Relaxed point defects in Cu9Sn4Mg2GaTe16 (P-42m)

Each is one defect in a periodic cell, named by the atoms that it adds and removes. Nearby atoms may have rearranged, and its site needn't be the most stable one. Unless it was free, the lattice is the bulk crystal's, which may come from another functional.

One interstitial H atom (Cu18Ga2HMg4Sn8Te32), relaxed in r2SCAN+rVV10 with the lattice free:
65
Lattice="6.1119 -6.1118 -0.0241 -0.0309 -12.2547 -0.0241 0.1249 30.5893 -24.4216" pbc="T T T"
Sn 3.135 15.274 -24.436
Cu 6.222 24.472 -24.441
Te 4.77 16.908 -22.876
Te 1.528 19.768 -22.869
Te 4.783 23.023 -22.869
Te 1.531 25.893 -22.852
Cu 6.187 9.149 -21.531
Cu 3.127 12.196 -21.534
Cu 3.148 18.334 -21.506
Cu 0.101 21.394 -21.51
Te 4.655 13.753 -20.181
Te 1.631 16.777 -20.13
Te 4.666 19.885 -20.128
Te 1.646 22.906 -20.122
Mg 3.127 9.139 -18.4
Sn 0.075 12.191 -18.387
Sn 6.189 12.219 -18.418
Mg 3.161 15.248 -18.412
Te 4.668 4.468 -16.661
Te 1.599 7.624 -16.646
Te 4.642 10.666 -16.646
Te 1.686 13.71 -16.637
Cu 3.111 6.019 -15.364
Cu 0.135 15.267 -15.34
Cu 0.147 9.172 -15.186
Cu 3.094 12.119 -15.186
Te 4.77 7.496 -14.093
Te 4.667 1.456 -13.973
Te 1.504 4.619 -13.923
Te 1.715 10.551 -13.715
Ga 0.116 12.15 -12.354
Ga 6.119 0.004 -12.277
Sn 3.097 3.026 -12.22
Sn 3.518 8.747 -11.904
H 4.529 7.737 -10.87
Te 1.376 1.501 -10.599
Te 4.622 4.746 -10.6
Te 4.644 -1.323 -10.547
Te 1.334 7.591 -10.523
Cu 6.086 -2.965 -9.184
Cu 2.976 0.093 -9.195
Cu 6.03 3.146 -9.195
Cu 2.978 6.148 -9.161
Te 4.525 -4.545 -7.869
Te 1.528 -1.548 -7.856
Te 4.519 1.604 -7.815
Te 1.585 4.538 -7.758
Sn 6.084 -6.104 -6.102
Mg 3.033 -3.053 -6.07
Sn 6.105 0.018 -6.086
Mg 3.065 3.058 -5.963
Te 4.561 -7.639 -4.316
Te 1.511 -4.573 -4.337
Te 4.553 -1.531 -4.337
Te 1.507 1.53 -4.292
Cu 6.096 -9.178 -2.951
Cu 3.024 -6.109 -2.94
Cu 6.089 -3.044 -2.94
Cu 3.046 -0.004 -2.927
Te 4.645 -10.808 -1.619
Te 1.403 -7.565 -1.602
Te 4.654 -4.674 -1.589
Te 1.423 -1.443 -1.575
Cu 6.081 -12.244 -0.037
Sn 3.029 -9.191 -0.023
